Relaxed point defects in Ba2HoInTe5 (Cmc21)

Each is one defect in a periodic cell, named by the atoms that it adds and removes. Nearby atoms may have rearranged, and its site needn't be the most stable one. Unless it was free, the lattice is the bulk crystal's, which may come from another functional.

Ho in place of one Te atom (Ba12Ho7In6Te29, charge +5), relaxed in r2SCAN+rVV10:
54
Lattice="-6.796 -10.1002 0 6.796 -10.1002 0 0 0 14.176" pbc="T T T"
Ba -0.002 -17.682 0.11
Ba -2.315 -7.606 0.21
Ba 2.309 -7.603 0.176
Te 0.064 -14.197 0.404
Te -2.182 -4.206 0.402
Te 2.319 -4.167 0.367
Te 2.296 -11.025 1.815
Te 0.008 -0.97 1.777
Te -2.169 -10.938 1.984
Ho -2.203 -14.252 2.435
Ho 2.328 -14.234 2.428
Ho 0.05 -4.176 2.412
Te -4.548 -7.079 2.621
Te 0.034 -7.137 2.634
Te 4.559 -7.088 2.619
In -4.585 -11.113 3.466
In 4.58 -11.111 3.492
In 0.145 -11.114 3.58
Te -2.229 -3.729 4.535
Te 2.321 -3.734 4.523
Te 0.061 -13.813 4.57
Ba 0.022 -17.415 5.132
Ba -2.277 -7.352 5.181
Ba 2.331 -7.313 5.198
Te -4.647 -9.873 5.888
Te 4.615 -9.899 5.932
Te 0.109 -9.818 5.986
Ba -2.279 -12.103 6.686
Ba -0.002 -2.404 7.009
Ba 2.345 -12.341 7.11
Te 2.236 -15.829 7.457
Te 0.01 -5.882 7.495
Te -2.098 -15.738 7.563
Te -2.418 -8.944 8.689
Te 2.519 -8.942 8.695
Te 0.12 -19.566 9.017
Ho 0.271 -16.706 9.404
Ho 2.055 -6.042 9.547
Ho -2.309 -5.814 9.469
Te 4.607 -12.974 9.748
Ho -1.899 -14.059 9.834
Te -4.501 -13.019 9.797
In 0.019 -9.087 9.997
Te 0.087 -11.985 10.111
In 4.564 -9.163 10.594
In -4.361 -9.025 10.687
Te -2.108 -16.35 11.589
Te 2.256 -16.353 11.606
Te -0.038 -6.784 11.689
Ba 2.443 -12.845 12.487
Ba 0.007 -2.544 12.488
Ba -2.206 -12.334 12.994
Te 4.432 -10.088 13.117
Te -4.575 -10.037 13.178

Ho in place of one Te atom (Ba12Ho7In6Te29, charge -1), loosely relaxed in r2SCAN+rVV10:
54
Lattice="-6.796 -10.1002 0 6.796 -10.1002 0 0 0 14.176" pbc="T T T"
Te 0.025 -14.335 0.29
Te -2.197 -4.205 0.347
Te 2.237 -4.204 0.299
Te -2.179 -11.191 1.627
Te 2.335 -11.075 1.873
Te 0.07 -1.005 1.89
Ho 2.289 -14.279 2.255
Ho -2.296 -14.23 2.302
Te -4.388 -7.169 2.435
Ho 0.072 -4.177 2.385
Te 4.446 -7.15 2.463
Te -0.044 -7.17 2.623
In -0.033 -11.257 3.372
In 4.632 -11.295 3.49
In -4.35 -10.663 3.686
Te 0.02 -13.985 4.448
Te -2.324 -3.888 4.524
Te 2.337 -3.734 4.507
Ba 0.064 -17.558 4.685
Ba 2.256 -7.391 5.196
Ba -2.391 -7.637 5.327
Te -0.033 -10.092 5.857
Te 4.53 -10.005 5.986
Te -4.922 -9.981 6.818
Ba -0.029 -2.725 7.006
Ba 2.212 -12.566 7.071
Ba -2.332 -12.493 7.077
Te -0.027 -6.081 7.434
Te -2.023 -16.156 7.493
Te 2.007 -16.145 7.511
Ho -0.343 -18.667 7.964
Te 2.219 -9.156 8.936
Te -2.353 -9.101 9.041
Ho 2.299 -6.07 9.48
Ho -2.267 -6.006 9.485
Te -4.533 -13.204 9.625
Te 4.528 -13.08 9.594
Te -0.009 -12.807 9.691
Ho 0.094 -15.687 9.809
In -5.085 -8.75 10.304
In 4.821 -9.398 10.383
In -0.025 -8.969 10.556
Te -2.23 -16.472 11.571
Te 0.029 -6.225 11.586
Te 2.394 -16.207 11.707
Ba -2.304 -12.693 12.326
Ba 2.327 -12.692 12.329
Ba 0.01 -2.597 12.295
Te -4.558 -10.088 12.796
Te 0.046 -10.188 13.007
Te 4.515 -10.177 13.032
Ba 0.011 -17.852 14.096
Ba -2.211 -7.752 14.062
Ba 2.234 -7.703 14.099

Ho in place of one Te atom (Ba12Ho7In6Te29, charge +2, atomic moments summing to 0.6 μB), loosely relaxed in r2SCAN+rVV10:
54
Lattice="-6.796 -10.1002 0 6.796 -10.1002 0 0 0 14.176" pbc="T T T"
Te 0.001 -14.184 0.295
Te -2.227 -4.14 0.308
Te 2.234 -4.14 0.313
Te 0.008 -0.919 1.91
Te -2.329 -11.002 1.965
Te 2.328 -11.002 1.958
Ho -2.27 -14.237 2.263
Ho 2.278 -14.235 2.26
Ho 0.003 -4.243 2.317
Te -4.401 -7.118 2.432
Te 4.397 -7.118 2.438
Te -0.008 -7.184 2.59
In 0.002 -11.18 3.543
In -4.601 -11.266 3.614
In 4.603 -11.265 3.598
Te 0.009 -13.938 4.464
Te -2.304 -3.884 4.51
Te 2.318 -3.887 4.513
Ba 0.004 -17.416 4.625
Ba -2.29 -7.529 5.206
Ba 2.279 -7.532 5.197
Te 0 -10.051 6.028
Te -4.686 -10.014 6.131
Te 4.683 -10.014 6.116
Ba 0.006 -2.776 7.006
Ba -2.247 -12.569 7.076
Ba 2.256 -12.573 7.081
Te -0.001 -6.126 7.431
Te -1.984 -16.301 7.535
Te 1.968 -16.31 7.544
Ho -0.02 -18.715 7.863
Te -2.324 -9.176 9.047
Te 2.334 -9.19 9.042
Ho -2.262 -6.032 9.467
Ho 2.262 -6.036 9.469
Te -4.526 -13.15 9.565
Te 4.542 -13.137 9.566
Te 0.003 -12.788 9.678
Ho -0.015 -15.636 9.797
In 4.897 -8.96 10.494
In -4.895 -8.949 10.478
In 0.004 -9.053 10.633
Te 2.294 -16.306 11.638
Te 0.001 -6.273 11.559
Te -2.306 -16.316 11.652
Ba 0.006 -2.635 12.227
Ba -2.336 -12.64 12.274
Ba 2.342 -12.643 12.272
Te -4.596 -10.122 12.984
Te 4.594 -10.127 12.998
Te -0.001 -10.217 13.114
Ba -0.001 -17.727 14.121
Ba -2.23 -7.685 14.073
Ba 2.222 -7.69 14.083

Ho in place of one Te atom (Ba12Ho7In6Te29, charge +4, atomic moments summing to 0.5 μB), relaxed in r2SCAN+rVV10:
54
Lattice="-6.796 -10.1002 0 6.796 -10.1002 0 0 0 14.176" pbc="T T T"
Ba 0.012 -17.656 0.077
Ba 2.326 -7.552 0.119
Ba -2.302 -7.579 0.151
Te 2.354 -4.084 0.349
Te 0.066 -14.147 0.367
Te -2.211 -4.147 0.393
Te 2.296 -10.989 1.822
Te 0.022 -0.904 1.822
Te -2.164 -10.921 1.939
Ho -2.201 -14.214 2.406
Ho 2.323 -14.206 2.403
Ho 0.068 -4.111 2.376
Te -4.539 -7.058 2.603
Te 0.048 -7.083 2.572
Te 4.578 -7.056 2.605
In -4.546 -11.082 3.497
In 4.572 -11.076 3.514
In 0.127 -11.109 3.572
Te -2.208 -3.712 4.494
Te 2.329 -3.709 4.514
Te 0.061 -13.831 4.555
Ba -2.223 -7.414 5.121
Ba 0.039 -17.438 5.168
Ba 2.303 -7.332 5.152
Te -4.557 -9.865 5.944
Te 0.124 -9.862 5.997
Te 4.571 -9.859 5.963
Ba -2.227 -12.174 6.758
Ba 2.4 -12.401 7.045
Ba -0.013 -2.305 7.019
Te 2.4 -15.936 7.38
Te -0.02 -5.828 7.379
Te -2.231 -15.908 7.546
Te 0.073 -19.218 8.942
Te 2.3 -9.158 8.976
Te -2.217 -9.129 8.974
Ho 0.417 -16.241 9.438
Ho 1.91 -6.177 9.49
Ho -2.208 -5.87 9.473
Te -4.698 -12.98 9.745
Te 4.616 -13.005 9.725
Ho -2.229 -14.233 9.793
Te 0.202 -12.856 9.75
In 4.59 -9.052 10.596
In -4.446 -8.963 10.641
In 0.019 -9.333 10.752
Te -2.217 -16.367 11.669
Te 2.375 -16.311 11.653
Te -0.049 -6.51 11.723
Ba 2.417 -12.727 12.418
Ba -0.009 -2.552 12.473
Ba -2.152 -12.276 12.842
Te 4.487 -10.065 13.11
Te -4.587 -10.028 13.131

Ho in place of one Ba atom (Ba11Ho7In6Te30, charge +1), relaxed in r2SCAN+rVV10:
54
Lattice="-6.796 -10.1002 0 6.796 -10.1002 0 0 0 14.176" pbc="T T T"
Ba -2.309 -7.726 0.038
Ba 2.303 -7.724 0.041
Te 0.002 -14.294 0.345
Te -2.294 -4.253 0.347
Te 2.294 -4.251 0.342
Te 0.007 -1.033 1.752
Te -2.261 -11.078 1.867
Te 2.277 -11.08 1.866
Ho 0.003 -4.213 2.334
Ho -2.253 -14.281 2.365
Ho 2.252 -14.282 2.366
Te -0.007 -7.183 2.563
Te -4.724 -7.159 2.759
Te 4.709 -7.157 2.758
In 0.005 -11.253 3.521
In -4.58 -11.181 3.484
In 4.591 -11.183 3.485
Te 0 -13.989 4.536
Te -2.261 -3.779 4.51
Te 2.263 -3.781 4.509
Ho -0.004 -17.479 5.154
Ba -2.267 -7.47 5.187
Ba 2.26 -7.469 5.188
Te -4.76 -9.807 5.852
Te 4.762 -9.805 5.853
Te 0.002 -10.025 5.954
Ba -2.296 -12.468 7.058
Ba 2.3 -12.474 7.061
Ba -0.002 -2.388 7.088
Te -2.139 -16.065 7.24
Te 2.138 -16.061 7.24
Te -0.001 -5.902 7.359
Te -2.282 -9.125 8.892
Te 2.284 -9.127 8.892
Te 0.002 -19.253 8.952
Ho -2.288 -5.926 9.347
Ho 2.286 -5.926 9.348
Ho -0.002 -16.013 9.381
Te -4.511 -13.066 9.619
Te 4.518 -13.066 9.62
Te 0.002 -13.046 9.604
In -4.524 -8.999 10.596
In 0 -8.983 10.552
In 4.523 -9.003 10.597
Te -2.275 -16.366 11.523
Te 2.274 -16.363 11.522
Te -0.002 -6.27 11.501
Ba -2.254 -12.762 12.274
Ba 2.257 -12.761 12.274
Ba 0 -2.703 12.276
Te -4.543 -10.215 13.042
Te -0.004 -10.17 13.014
Te 4.532 -10.215 13.044
Ba -0.007 -17.794 14.15

In in place of one Te atom (Ba12Ho6In7Te29, charge +1), relaxed in r2SCAN+rVV10:
54
Lattice="-6.796 -10.1002 0 6.796 -10.1002 0 0 0 14.176" pbc="T T T"
Te 0 -14.316 0.332
Te -2.29 -4.245 0.294
Te 2.229 -4.205 0.356
Te 2.338 -11.141 1.788
Te -0.02 -1.035 1.827
Te -2.279 -11.118 1.861
Ho 2.255 -14.362 2.314
Ho -2.279 -14.336 2.335
Ho -0.032 -4.273 2.331
Te -4.553 -7.235 2.521
Te 4.472 -7.203 2.52
Te -0.053 -7.229 2.557
In 0.055 -11.241 3.436
In -4.572 -11.232 3.521
In 4.535 -11.241 3.527
Te 0.009 -13.961 4.482
Te -2.322 -3.902 4.499
Te 2.243 -3.862 4.488
Ba -0.089 -17.551 5.072
Ba -2.334 -7.499 5.188
Ba 2.234 -7.451 5.189
Te 0.023 -10.025 5.877
Te -4.647 -10.011 5.992
Te 4.526 -10.029 5.988
Ba -2.273 -12.429 6.951
Ba -0.062 -2.513 6.981
Ba 2.235 -12.536 7.05
Te -2.301 -15.923 7.401
Te -0.097 -5.951 7.412
Te 1.973 -16.289 7.573
Te -1.975 -9.097 8.914
Te 2.467 -8.988 8.896
In 0.808 -18.434 9.384
Ho 2.18 -5.923 9.381
Ho -2.339 -5.96 9.505
Ho -0.305 -15.523 9.582
Te 4.508 -13.095 9.603
Te -4.545 -12.952 9.617
Te -0.057 -12.67 9.662
In -4.203 -10.169 10.24
In 4.888 -8.581 10.377
In 0.234 -9.008 10.611
Te 2.015 -16.478 11.451
Te -2.48 -16.132 11.63
Te -0.046 -6.25 11.569
Ba 2.287 -12.747 12.28
Ba -0.048 -2.645 12.339
Ba -2.257 -12.693 12.479
Te 4.544 -10.054 12.739
Te -4.54 -10.209 13.002
Te 0.04 -10.177 13.071
Ba -0.031 -17.808 14.12
Ba -2.297 -7.723 14.094
Ba 2.247 -7.698 14.147

In in place of one Te atom (Ba12Ho6In7Te29, charge +3), relaxed in r2SCAN+rVV10:
54
Lattice="-6.796 -10.1002 0 6.796 -10.1002 0 0 0 14.176" pbc="T T T"
Ba 0.001 -17.712 0.028
Ba -2.227 -7.672 0.005
Ba 2.26 -7.668 0.02
Te 0.02 -14.25 0.312
Te -2.248 -4.174 0.283
Te 2.25 -4.203 0.329
Te 2.309 -11.053 1.834
Te -0.002 -0.971 1.813
Te -2.236 -11.037 1.892
Ho -2.251 -14.302 2.336
Ho 2.301 -14.285 2.318
Ho -0.018 -4.201 2.323
Te -4.495 -7.14 2.533
Te 0.007 -7.162 2.572
Te 4.523 -7.149 2.553
In -4.565 -11.177 3.471
In 0.068 -11.182 3.498
In 4.563 -11.171 3.513
Te 0.035 -13.912 4.465
Te -2.258 -3.806 4.487
Te 2.256 -3.825 4.455
Ba 0.028 -17.492 5.076
Ba -2.255 -7.435 5.162
Ba 2.289 -7.414 5.156
Te -4.586 -9.947 5.916
Te 0.052 -9.973 5.961
Te 4.585 -9.953 5.963
Ba -2.324 -12.355 6.659
Ba 2.329 -12.454 6.962
Ba 0.019 -2.439 7.001
Te 2.27 -15.929 7.382
Te 0.033 -5.896 7.4
Te -2.135 -15.91 7.477
Te -2.218 -9.102 8.886
Te 2.29 -9.116 8.884
Te 0.1 -19.517 8.996
Ho 0.219 -16.603 9.359
Ho 2.222 -5.984 9.414
Ho -2.235 -5.851 9.4
Te 4.509 -12.975 9.63
In -1.433 -13.945 9.663
Te -4.232 -13.04 9.657
In 4.533 -9.076 10.567
In 0.022 -8.863 10.562
In -4.377 -9.031 10.661
Te -2.144 -16.351 11.497
Te 2.287 -16.349 11.54
Te 0.03 -6.186 11.578
Ba 2.313 -12.723 12.349
Ba 0.015 -2.598 12.293
Ba -2.329 -12.527 12.711
Te 0.067 -10.152 12.958
Te -4.61 -10.108 13.138
Te 4.541 -10.129 13.064

In in place of one Te atom (Ba12Ho6In7Te29, charge -1), relaxed in r2SCAN+rVV10:
54
Lattice="-6.796 -10.1002 0 6.796 -10.1002 0 0 0 14.176" pbc="T T T"
Te -0.008 -14.304 0.301
Te -2.238 -4.188 0.339
Te 2.248 -4.212 0.322
Te -2.277 -11.127 1.778
Te 2.21 -11.131 1.765
Te 0.035 -1.037 1.825
Ho -2.262 -14.337 2.304
Ho 2.258 -14.33 2.299
Ho 0.002 -4.259 2.346
Te -4.494 -7.2 2.534
Te 4.507 -7.204 2.538
Te 0.003 -7.221 2.589
In -0.03 -11.257 3.45
In 4.502 -11.256 3.415
In -4.506 -11.253 3.504
Te -0.008 -13.971 4.485
Te -2.297 -3.871 4.478
Te 2.308 -3.908 4.5
Ba 0.038 -17.55 5.082
Ba -2.282 -7.472 5.266
Ba 2.294 -7.512 5.253
Te -0.032 -10.057 5.907
Te 4.61 -10.057 5.878
Te -4.589 -10.05 5.964
Ba 0.012 -2.527 6.994
Ba -2.274 -12.554 7.075
Ba 2.285 -12.449 7.079
Te 2.226 -15.955 7.45
Te 0.047 -5.942 7.428
Te -2.067 -16.257 7.565
In -0.271 -19.053 8.325
Te -2.419 -8.986 8.934
Te 2.141 -9.129 9.021
Ho -2.25 -5.862 9.436
Ho 2.314 -5.998 9.505
Ho 0.125 -15.806 9.645
Te -4.531 -13.1 9.614
Te 4.581 -12.942 9.623
Te -0.003 -12.895 9.66
In -4.951 -8.638 10.401
In 4.673 -9.25 10.479
In -0.161 -8.952 10.559
Te -2.202 -16.396 11.615
Te 0.012 -6.225 11.594
Te 2.403 -16.124 11.689
Ba -2.318 -12.735 12.286
Ba 2.287 -12.641 12.311
Ba 0.014 -2.578 12.308
Te -4.54 -10.072 12.835
Te -0.058 -10.172 13.014
Te 4.512 -10.18 13.128
Ba 0.006 -17.81 14.124
Ba -2.268 -7.694 14.124
Ba 2.256 -7.701 14.107

In in place of one Te atom (Ba12Ho6In7Te29, charge -3), relaxed in r2SCAN+rVV10:
54
Lattice="-6.796 -10.1002 0 6.796 -10.1002 0 0 0 14.176" pbc="T T T"
Te -0.04 -14.428 0.344
Te -2.262 -4.263 0.335
Te 2.237 -4.267 0.369
Te 2.082 -11.249 1.565
Te -2.325 -11.15 1.756
Te -0.046 -1.022 1.864
Ho -2.28 -14.351 2.333
Ho 2.283 -14.275 2.349
Ho -0.073 -4.162 2.408
Te -4.52 -7.185 2.528
Te 0.016 -7.163 2.589
Te 4.541 -7.236 2.574
In -0.02 -11.248 3.331
In -4.579 -11.225 3.447
In 4.308 -10.65 3.596
Te -0.019 -13.917 4.487
Te 2.292 -3.857 4.504
Te -2.297 -3.701 4.49
Ba 0.065 -17.413 5.198
Ba -2.247 -7.336 5.231
Ba 2.379 -7.532 5.31
Te 0.041 -10.015 5.778
Te -4.506 -9.983 5.897
Te 4.977 -9.862 6.525
Ba -2.216 -12.402 7.05
Ba 2.387 -12.322 7.079
Ba 0.083 -2.521 7.052
Te -2.269 -15.861 7.436
Te 2.283 -15.787 7.394
Te 0.018 -5.944 7.472
In -0.127 -18.746 8.583
Te -2.362 -8.985 8.824
Te 2.167 -9.074 8.988
Ho 0.031 -15.797 9.512
Ho 2.327 -6.022 9.492
Ho -2.355 -5.885 9.488
Te 0.014 -12.821 9.635
Te -4.462 -13.09 9.672
Te 4.597 -12.97 9.71
In -4.877 -10.066 9.953
In 4.718 -9.48 10.426
In -0.16 -8.98 10.507
Te 2.228 -16.332 11.548
Te -2.251 -16.382 11.573
Te -0.02 -6.239 11.59
Ba 2.234 -12.818 12.346
Ba -2.271 -12.821 12.368
Ba 0.001 -2.62 12.428
Te -4.5 -10.168 12.782
Te -0.048 -10.183 12.958
Te 4.445 -10.242 13.124
Ba 0.009 -17.892 14.043
Ba -2.296 -7.714 14.087
Ba 2.243 -7.737 14.119

In in place of one Te atom (Ba12Ho6In7Te29, charge +2, atomic moments summing to 0.6 μB), loosely relaxed in r2SCAN+rVV10:
54
Lattice="-6.796 -10.1002 0 6.796 -10.1002 0 0 0 14.176" pbc="T T T"
Te 0.004 -14.301 0.334
Te -2.293 -4.232 0.292
Te 2.236 -4.215 0.345
Te 2.321 -11.135 1.79
Te -0.03 -1.027 1.845
Te -2.312 -11.1 1.865
Ho 2.259 -14.354 2.317
Ho -2.277 -14.331 2.336
Ho -0.033 -4.268 2.329
Te -4.55 -7.23 2.52
Te 4.479 -7.194 2.52
Te -0.044 -7.225 2.551
In 0.036 -11.223 3.436
In -4.592 -11.226 3.543
In 4.518 -11.236 3.536
Te 0.011 -13.948 4.47
Te -2.318 -3.899 4.497
Te 2.242 -3.863 4.483
Ba -0.08 -17.555 5.058
Ba -2.326 -7.494 5.157
Ba 2.24 -7.449 5.167
Te 0.024 -10.017 5.887
Te -4.636 -10.004 6.021
Te 4.535 -10.022 5.997
Ba -2.263 -12.455 6.921
Ba 2.239 -12.527 7.041
Ba -0.064 -2.524 6.955
Te -2.282 -15.961 7.417
Te -0.097 -5.965 7.415
Te 1.984 -16.262 7.559
Te -2.045 -9.082 8.863
Te 2.418 -9.028 8.88
In 0.841 -18.407 9.398
Ho 2.18 -5.944 9.372
Ho -2.338 -5.922 9.502
Ho -0.265 -15.486 9.567
Te 4.519 -13.069 9.602
Te -4.536 -12.96 9.605
Te -0.069 -12.644 9.656
In -4.163 -10.232 10.275
In 4.811 -8.663 10.397
In 0.171 -9 10.61
Te 2.021 -16.475 11.469
Te -2.443 -16.185 11.61
Te -0.039 -6.252 11.56
Ba 2.288 -12.734 12.278
Ba -0.041 -2.692 12.342
Ba -2.237 -12.722 12.496
Te 4.605 -10.077 12.775
Te -4.556 -10.195 12.993
Te 0.029 -10.171 13.066
Ba -2.29 -7.7 14.122
Ba -0.026 -17.768 14.155
Ba 2.253 -7.704 14.168

In in place of one Te atom (Ba12Ho6In7Te29, charge -2, atomic moments summing to 0.6 μB), relaxed in r2SCAN+rVV10:
54
Lattice="-6.796 -10.1002 0 6.796 -10.1002 0 0 0 14.176" pbc="T T T"
Te -2.263 -4.232 0.342
Te -0.011 -14.356 0.356
Te 2.252 -4.244 0.361
Te 2.207 -11.131 1.747
Te -2.277 -11.125 1.785
Te 0.025 -0.997 1.831
Ho -2.269 -14.338 2.345
Ho 2.28 -14.287 2.349
Ho -0.026 -4.198 2.379
Te -4.521 -7.177 2.531
Te -0.009 -7.172 2.579
Te 4.524 -7.227 2.561
In -0.008 -11.203 3.411
In -4.529 -11.183 3.488
In 4.514 -10.944 3.539
Te -0.006 -13.898 4.5
Te 2.283 -3.831 4.508
Te -2.278 -3.733 4.493
Ba 0.028 -17.393 5.158
Ba -2.28 -7.388 5.245
Ba 2.307 -7.464 5.273
Te 0.013 -9.991 5.859
Te -4.605 -9.976 5.963
Te 4.797 -9.915 6.219
Ba -2.251 -12.404 7.068
Ba 2.326 -12.361 7.115
Ba 0.037 -2.533 7.063
Te -2.29 -15.887 7.421
Te 2.268 -15.835 7.391
Te -0.012 -5.946 7.468
In -0.076 -18.832 8.417
Te -2.342 -9.022 8.902
Te 2.199 -9.084 9.004
Ho 0.002 -15.823 9.481
Ho 2.303 -6.023 9.479
Ho -2.369 -5.907 9.49
Te -0.011 -12.864 9.645
Te -4.492 -13.08 9.668
Te 4.578 -12.99 9.683
In -4.874 -10.037 10.033
In 4.772 -9.31 10.427
In -0.111 -8.999 10.551
Te 2.194 -16.349 11.533
Te -2.252 -16.376 11.569
Te -0.025 -6.246 11.589
Ba 2.26 -12.801 12.309
Ba -2.272 -12.801 12.356
Ba -0.012 -2.622 12.388
Te -4.51 -10.182 12.86
Te -0.03 -10.197 13.012
Te 4.467 -10.21 13.084
Ba 0.005 -17.845 14.039
Ba -2.305 -7.7 14.072
Ba 2.253 -7.718 14.114

In in place of one Ba atom (Ba11Ho6In7Te30, charge +1), relaxed in r2SCAN+rVV10:
54
Lattice="-6.796 -10.1002 0 6.796 -10.1002 0 0 0 14.176" pbc="T T T"
Te 0.002 -14.267 0.33
Te -2.265 -4.184 0.427
Te 2.271 -4.177 0.44
Te -2.208 -11.068 1.841
Te 2.225 -11.068 1.835
Te 0.011 -0.813 1.937
Ho -2.186 -14.231 2.383
Ho 2.198 -14.236 2.377
Ho -0.002 -4.292 2.415
Te -4.626 -7.161 2.579
Te -0.005 -7.205 2.595
Te 4.616 -7.158 2.58
In -4.424 -11.333 3.512
In 4.435 -11.341 3.508
In 0.009 -11.302 3.589
In -0.008 -18.668 3.905
Te 0.007 -13.985 4.556
Te -2.281 -3.844 4.564
Te 2.289 -3.838 4.566
Ba -2.311 -7.433 5.255
Ba 2.303 -7.43 5.253
Te -4.785 -9.807 5.779
Te 4.761 -9.82 5.782
Te 0 -9.984 5.974
Ba -2.27 -12.477 7.143
Ba 2.277 -12.475 7.147
Ba -0.002 -2.38 7.137
Te -2.26 -15.98 7.397
Te 2.258 -15.978 7.4
Te -0.001 -5.875 7.411
Te -0.002 -19.165 8.938
Te -2.291 -9.081 8.919
Te 2.289 -9.085 8.921
Ho -0.002 -15.972 9.348
Ho -2.297 -5.848 9.4
Ho 2.295 -5.848 9.398
Te -4.537 -12.972 9.673
Te 0.002 -12.993 9.672
Te 4.549 -12.973 9.677
In -4.544 -8.974 10.61
In -0.002 -8.981 10.563
In 4.538 -8.976 10.612
Te -2.28 -16.336 11.581
Te 2.273 -16.335 11.582
Te -0.001 -6.263 11.571
Ba -2.274 -12.747 12.299
Ba 2.278 -12.747 12.298
Ba 0.004 -2.674 12.308
Te -0.002 -10.184 13.026
Te -4.542 -10.191 13.065
Te 4.534 -10.191 13.068
Ba -0.004 -17.725 13.98
Ba -2.265 -7.689 14.133
Ba 2.256 -7.683 14.13

In in place of one Ho atom (Ba12Ho5In7Te30, charge -2), relaxed in r2SCAN+rVV10:
54
Lattice="-6.796 -10.1002 0 6.796 -10.1002 0 0 0 14.176" pbc="T T T"
Te 0.005 -14.296 0.295
Te -2.26 -4.191 0.305
Te 2.269 -4.19 0.303
Te -2.269 -11.097 1.827
Te 2.286 -11.106 1.824
Te 0.005 -1.001 1.787
Ho -2.258 -14.336 2.307
Ho 2.27 -14.338 2.309
Ho 0.007 -4.227 2.305
Te -4.574 -7.191 2.572
Te -0.001 -7.181 2.563
Te 4.566 -7.189 2.569
In -4.548 -11.234 3.478
In 0.006 -11.226 3.483
In 4.556 -11.236 3.481
Te -2.256 -3.846 4.448
Te 2.267 -3.846 4.448
Te 0.004 -13.944 4.46
Ba -2.269 -7.465 5.205
Ba 2.269 -7.459 5.205
Ba -0.002 -17.484 5.376
Te -4.537 -10.027 5.923
Te 0.002 -10.029 5.928
Te 4.542 -10.026 5.924
Ba -2.271 -12.53 7.102
Ba 2.277 -12.525 7.104
Ba 0.005 -2.429 7.094
Te -2.382 -15.977 7.392
Te 2.39 -15.973 7.386
Te 0.005 -5.905 7.352
Te 0.004 -19.351 8.9
Te -2.282 -9.137 8.928
Te 2.289 -9.126 8.927
Ho -2.219 -5.946 9.416
Ho 2.227 -5.942 9.421
In 0.008 -15.841 9.467
Te -4.537 -13.058 9.647
Te 4.549 -13.062 9.644
Te 0 -12.729 9.645
In -4.576 -8.822 10.545
In 4.582 -8.824 10.548
In 0.004 -9.151 10.558
Te 0.002 -6.354 11.575
Te -2.441 -16.33 11.661
Te 2.453 -16.33 11.66
Ba -2.264 -12.738 12.235
Ba 2.274 -12.739 12.233
Ba 0.004 -2.648 12.24
Te -4.536 -10.176 12.962
Te 4.53 -10.178 12.963
Te 0.001 -10.212 13.088
Ba -0.002 -17.773 14.08
Ba -2.267 -7.715 14.157
Ba 2.265 -7.716 14.155

In in place of one Ho atom (Ba12Ho5In7Te30, charge -1, atomic moments summing to 0.6 μB), relaxed in r2SCAN+rVV10:
54
Lattice="-6.796 -10.1002 0 6.796 -10.1002 0 0 0 14.176" pbc="T T T"
Te 0.004 -14.294 0.297
Te -2.262 -4.195 0.305
Te 2.269 -4.193 0.304
Te -2.262 -11.108 1.826
Te 2.282 -11.11 1.824
Te 0.007 -1.01 1.811
Ho -2.257 -14.337 2.31
Ho 2.267 -14.336 2.313
Ho 0.005 -4.234 2.308
Te -4.558 -7.193 2.568
Te -0.001 -7.194 2.555
Te 4.553 -7.192 2.569
In -4.535 -11.237 3.488
In 0.007 -11.229 3.487
In 4.545 -11.239 3.49
Te 0.003 -13.944 4.469
Te -2.258 -3.856 4.461
Te 2.269 -3.855 4.458
Ba -2.27 -7.462 5.203
Ba 2.27 -7.456 5.203
Ba -0.001 -17.519 5.298
Te -4.535 -10.024 5.931
Te 0.003 -10.024 5.932
Te 4.537 -10.023 5.931
Ba -2.273 -12.513 7.088
Ba 2.28 -12.513 7.089
Ba 0.003 -2.414 7.107
Te -2.309 -15.976 7.402
Te 2.316 -15.979 7.404
Te 0.003 -5.907 7.385
Te 0.006 -19.321 8.896
Te -2.263 -9.13 8.937
Te 2.273 -9.12 8.938
In 0.004 -15.825 9.36
Ho -2.243 -5.916 9.423
Ho 2.252 -5.911 9.424
Te 4.536 -13.045 9.649
Te 0.003 -12.916 9.639
Te -4.528 -13.04 9.65
In 0.003 -9.009 10.587
In -4.571 -8.893 10.562
In 4.578 -8.892 10.562
Te -2.314 -16.339 11.585
Te 2.322 -16.339 11.582
Te 0.005 -6.276 11.58
Ba -2.268 -12.746 12.257
Ba 2.277 -12.748 12.257
Ba 0.004 -2.629 12.252
Te -4.529 -10.182 12.994
Te 4.525 -10.183 12.993
Te -0.001 -10.201 13.05
Ba -0.003 -17.782 14.115
Ba -2.279 -7.697 14.151
Ba 2.28 -7.7 14.151
